Relaxed crystal structures

BaCrO4 (I-42m), relaxed in r2SCAN+rVV10:
{"group": "I-42m", "cell": {"a": 5.466, "c": 6.865}, "sites": [["Ba", "2b", 0, 0, 0.5], ["Cr", "2a", 0, 0, 0], ["O", "8i", 0.1706, 0.1706, 0.1421]]}

BaOsO5 (R32), relaxed in r2SCAN+rVV10:
{"group": "R32", "cell": {"a": 5.036, "c": 13.886}, "sites": [["Ba", "3b", 0, 0, 0.5], ["Os", "3a", 0, 0, 0], ["O", "9d", 0.3486, 0, 0], ["O", "6c", 0, 0, 0.1308]]}

BaRuO5 (R32), relaxed in r2SCAN+rVV10:
{"group": "R32", "cell": {"a": 5.012, "c": 13.726}, "sites": [["Ba", "3b", 0, 0, 0.5], ["Ru", "3a", 0, 0, 0], ["O", "9d", 0.3484, 0, 0], ["O", "6c", 0, 0, 0.1325]]}

BaOsO5 (R32), no spin, relaxed in r2SCAN+rVV10:
{"group": "R32", "cell": {"a": 5.037, "c": 13.886}, "sites": [["Ba", "3a", 0, 0, 0], ["Os", "3b", 0, 0, 0.5], ["O", "6c", 0, 0, 0.3692], ["O", "9e", 0.3486, 0, 0.5]]}

BaOsO5 (P4), relaxed in r2SCAN+rVV10:
{"group": "P4", "cell": {"a": 5.132, "c": 4.042}, "sites": [["Os", "1a", 0, 0, 0.075], ["O", "1a", 0, 0, 0.5022], ["O", "4d", 0.291, 0.1836, -0.012], ["Ba", "1b", 0.5, 0.5, 0.5057]]}

BaOsO5 (P4), no spin, relaxed in r2SCAN+rVV10:
{"group": "P4", "cell": {"a": 5.132, "c": 4.042}, "sites": [["Ba", "1a", 0, 0, 0], ["Os", "1b", 0.5, 0.5, 0.4307], ["O", "1b", 0.5, 0.5, 0.0035], ["O", "4d", 0.2089, 0.6836, 0.5177]]}

BaOsO5 (Cm), no spin, relaxed in r2SCAN+rVV10:
{"group": "Cm", "cell": {"a": 5.983, "b": 7.075, "c": 5.273, "beta": 102.37}, "sites": [["Ba", "2a", 0, 0, 0], ["Os", "2a", 0.4588, 0, 0.518], ["O", "2a", 0.18, 0, 0.5564], ["O", "4b", 0.1105, 0.3289, 0.7419], ["O", "4b", 0.4465, 0.1739, 0.2678]]}

BaOsO5 (Cm), relaxed in r2SCAN+rVV10:
{"group": "Cm", "cell": {"a": 5.972, "b": 7.078, "c": 5.275, "beta": 102.28}, "sites": [["Ba", "2a", 0, 0, 0], ["Os", "2a", 0.4591, 0, 0.5177], ["O", "2a", 0.1796, 0, 0.5558], ["O", "4b", 0.1105, 0.3289, 0.7415], ["O", "4b", 0.4473, 0.1738, 0.2676]]}

BaAu2O4 (Cmmm), relaxed in r2SCAN+rVV10:
{"group": "Cmmm", "cell": {"a": 5.941, "b": 6.79, "c": 5.934}, "sites": [["Ba", "2d", 0, 0, 0.5], ["Au", "4i", 0, 0.2601, 0], ["O", "8m", 0.25, 0.25, 0.2267]]}
